Relaxed structures from a DFT study of the aqueous cleavage of the Ti-O bond of Ti(OH)3-OTi(OH)3 (a cluster model of TiO2) by Cl⁻; 3 further explicit waters

They can include metastable forms and fragments. Learned potentials proposed many of the starting structures.

The reactants' complex (1 Cl, 12 H, 10 O and 2 Ti atoms, charge -1, singlet), relaxed in B3LYP-D4 in a continuum of water:
25
pbc="F F F"
O -1.936 1.233 2.1
Ti -1.9 -0.365 1.258
O -0.316 -1.179 1.615
O -3.32 -1.369 1.822
O -1.973 -0.058 -0.543
Ti -0.871 0.256 -1.943
O -0.153 -1.304 -2.508
O 0.483 1.33 -1.335
O -1.788 0.998 -3.345
Cl 0.291 3.164 1.171
O 1.157 -2.441 -0.433
O 1.761 0.461 2.038
O 2.683 -0.102 -0.516
H -1.273 1.93 1.85
H 0.471 -0.596 1.838
H -3.416 -2.321 1.652
H 0.322 -1.841 -1.811
H 0.382 1.955 -0.571
H -2.114 1.911 -3.368
H 1.853 -1.748 -0.466
H 0.57 -2.13 0.293
H 1.351 1.339 1.87
H 2.249 0.271 1.204
H 3.512 0.154 -0.946
H 1.973 0.451 -0.926

The products' complex (1 Cl, 12 H, 10 O and 2 Ti atoms, charge -1, singlet), relaxed in B3LYP-D4 in a continuum of water:
25
pbc="F F F"
O -2.311 0.002 -0.024
Ti -1.551 0.165 -1.652
O -2.833 0.404 -2.945
O -0.591 -1.369 -1.935
O -0.449 1.602 -1.718
Ti 2.358 0.018 0.025
O 2.123 -0.67 -1.664
O 1.711 1.757 -0.007
O 1.457 -0.873 1.149
Cl 4.61 -0.03 0.582
O -0.103 -2.904 0.233
O 0.176 2.678 2.078
O -0.784 0.117 2.194
H -1.804 0.041 0.832
H -3.505 -0.266 -3.154
H -0.48 -2.022 -1.19
H 1.225 -0.997 -1.901
H 1.203 2.13 0.757
H 0.355 1.706 -1.144
H 0.515 -2.226 0.611
H 0.454 -3.673 0.039
H -0.515 3.268 1.741
H -0.273 1.811 2.223
H -1.05 -0.36 2.995
H 0.062 -0.309 1.877

An intermediate (1 Cl, 12 H, 10 O and 2 Ti atoms, charge -1, singlet), relaxed in B3LYP-D4 in a continuum of water:
25
pbc="F F F"
O -3.41 1.392 -0.271
Ti -1.653 1.22 0.222
O -1.452 0.289 1.779
O -0.945 2.871 0.424
O -0.718 0.287 -1.027
Ti 0.651 -0.82 -1.478
O -0.173 -2.403 -0.911
O 2.08 -0.994 -0.27
O 0.775 -1.316 -3.259
Cl 2.041 1.273 -2.271
O -1.487 -2.375 1.468
O 1.741 2.677 0.618
O 1.395 0.342 2.098
H -4.05 0.662 -0.265
H -1.527 -0.707 1.728
H 0.051 2.925 0.505
H 0.292 -3.247 -1.029
H 2.867 -0.465 -0.479
H 1.276 -0.74 -3.858
H -2.376 -2.733 1.32
H -1.035 -2.432 0.587
H 1.696 1.885 1.208
H 1.917 2.299 -0.27
H 1.63 -0.22 1.325
H 0.414 0.331 2.106

An intermediate (1 Cl, 12 H, 10 O and 2 Ti atoms, charge -1, singlet), relaxed in B3LYP-D4 in a continuum of water:
25
pbc="F F F"
O -1.357 3.339 0.536
Ti -1.029 1.994 -0.702
O -2.629 1.101 -1.095
O -0.241 2.552 -2.078
O 0.219 0.7 0.02
Ti 1.434 -0.697 -0.823
O 1.933 1.054 -1.971
O 2.56 -0.943 0.365
O 0.125 -2.031 -0.607
Cl 2.457 -1.764 -2.733
O 1.42 -1.932 2.688
O -0.734 -0.231 2.31
O -2.383 -1.355 0.324
H -0.996 4.234 0.451
H -2.903 0.914 -2.006
H 1.175 1.701 -2.106
H 2.324 0.882 -2.842
H -0.077 0.392 0.934
H 0.367 -2.834 -0.12
H 1.972 -1.695 3.448
H 1.912 -1.601 1.899
H -0.038 -0.896 2.531
H -1.416 -0.719 1.795
H -2.573 -0.518 -0.154
H -1.523 -1.648 -0.063

A reactant or product on its own (6 H, 7 O and 2 Ti atoms, singlet), relaxed in B3LYP-D4 in a continuum of water:
15
pbc="F F F"
O -1.79 0.089 1.139
Ti -1.067 1.429 0.166
O -0.587 2.858 1.194
O -2.197 2.038 -1.131
O 0.405 0.627 -0.563
Ti 1.207 -0.985 -0.468
O 2.856 -0.917 0.282
O 0.03 -1.947 0.574
O 1.415 -1.752 -2.107
H -1.312 -0.775 1.121
H -0.229 2.789 2.094
H -2.827 1.477 -1.61
H 3.134 -0.312 0.989
H 0.258 -2.747 1.076
H 0.703 -1.872 -2.757
